Relaxed structures: Ge/Si0.96875Ge0.03125 on Si(110)

Each layer is strained to the substrate's lattice, and an alloy is one quasirandom cell.

A superlattice of the two layers (Ge66Si62), relaxed in r2SCAN:
128
Lattice="7.682 0 0 0 10.864 0 0 0 31.7145" pbc="T T T"
Ge 0 0.049 0.995
Ge 3.841 0.039 0.988
Ge 1.915 4.03 0.994
Ge 5.767 4.03 0.994
Ge 3.841 5.448 1.023
Ge 0 5.47 0.989
Ge 1.916 9.477 0.993
Ge 5.766 9.477 0.993
Ge 3.841 1.328 3.048
Ge 0 6.76 3.047
Ge 1.92 8.178 3.047
Ge 5.762 8.178 3.047
Ge 0 1.328 3.057
Ge 1.919 2.744 3.053
Ge 5.763 2.744 3.053
Ge 3.841 6.762 3.06
Ge 0 0.024 5.101
Ge 3.841 0.026 5.096
Ge 1.921 4.048 5.099
Ge 5.761 4.048 5.099
Ge 0 5.46 5.097
Ge 3.841 5.461 5.106
Ge 1.921 9.477 5.097
Ge 5.761 9.477 5.097
Ge 0 1.331 7.145
Ge 3.841 1.331 7.143
Ge 1.92 2.742 7.144
Ge 5.762 2.742 7.144
Ge 0 6.763 7.144
Ge 3.841 6.764 7.15
Ge 1.921 8.174 7.145
Ge 5.761 8.174 7.145
Ge 0 0.026 9.191
Ge 3.841 0.026 9.19
Ge 1.92 4.047 9.191
Ge 5.762 4.047 9.191
Ge 0 5.458 9.19
Ge 3.841 5.457 9.193
Ge 1.92 9.479 9.191
Ge 5.762 9.479 9.191
Ge 0 1.33 11.236
Ge 3.841 1.33 11.236
Ge 1.92 2.742 11.236
Ge 5.762 2.742 11.236
Ge 0 6.763 11.236
Ge 3.841 6.763 11.236
Ge 1.921 8.175 11.236
Ge 5.761 8.175 11.236
Ge 0 0.029 13.283
Ge 3.841 0.029 13.284
Ge 1.92 4.044 13.283
Ge 5.762 4.044 13.283
Ge 0 5.461 13.283
Ge 3.841 5.46 13.281
Ge 1.92 9.476 13.284
Ge 5.762 9.476 13.284
Ge 0 1.32 15.339
Ge 3.841 1.32 15.341
Ge 1.92 2.752 15.34
Ge 5.762 2.752 15.34
Ge 0 6.753 15.34
Ge 3.841 6.752 15.335
Ge 1.921 8.184 15.339
Ge 5.761 8.184 15.339
Si 1.921 4.087 17.316
Si 5.761 4.087 17.316
Si 0 5.419 17.318
Si 3.841 5.42 17.311
Si 1.921 9.516 17.318
Si 5.761 9.516 17.318
Si 0 10.847 17.315
Si 3.841 10.85 17.319
Si 0 1.361 19.212
Si 3.841 1.361 19.221
Si 1.919 2.709 19.216
Si 5.763 2.709 19.216
Si 0 6.794 19.221
Si 3.841 6.793 19.211
Si 1.92 8.144 19.222
Si 5.762 8.144 19.222
Si 0 0.008 21.132
Si 3.841 0 21.139
Si 1.917 4.068 21.133
Si 5.765 4.068 21.133
Si 0 5.432 21.137
Si 3.841 5.41 21.107
Si 1.916 9.513 21.134
Si 5.766 9.513 21.134
Si 0 1.36 23.058
Si 3.841 1.358 23.059
Si 1.921 2.717 23.058
Si 5.761 2.717 23.058
Si 0 6.791 23.058
Ge 3.841 6.79 23.054
Si 1.896 8.168 23.058
Si 5.786 8.168 23.058
Si 0 0.006 24.982
Si 3.841 0 24.98
Si 1.917 4.07 24.983
Si 5.765 4.07 24.983
Si 0 5.433 24.98
Si 3.841 5.413 25.002
Si 1.917 9.511 24.983
Si 5.765 9.511 24.983
Si 0 1.359 26.9
Si 3.841 1.358 26.901
Si 1.917 2.711 26.9
Si 5.765 2.711 26.9
Si 0 6.791 26.9
Si 3.841 6.79 26.9
Si 1.92 8.147 26.901
Si 5.762 8.147 26.901
Si 0 0.002 28.815
Si 1.917 4.073 28.815
Si 5.765 4.073 28.815
Si 0 5.43 28.818
Si 3.841 5.409 28.796
Si 1.917 9.515 28.815
Si 5.765 9.515 28.815
Si 3.841 10.86 28.819
Si 0 1.372 30.723
Si 3.841 1.371 30.722
Si 1.921 2.705 30.723
Si 5.761 2.705 30.723
Si 0 6.803 30.723
Ge 3.841 6.804 30.727
Si 1.896 8.157 30.725
Si 5.786 8.157 30.725
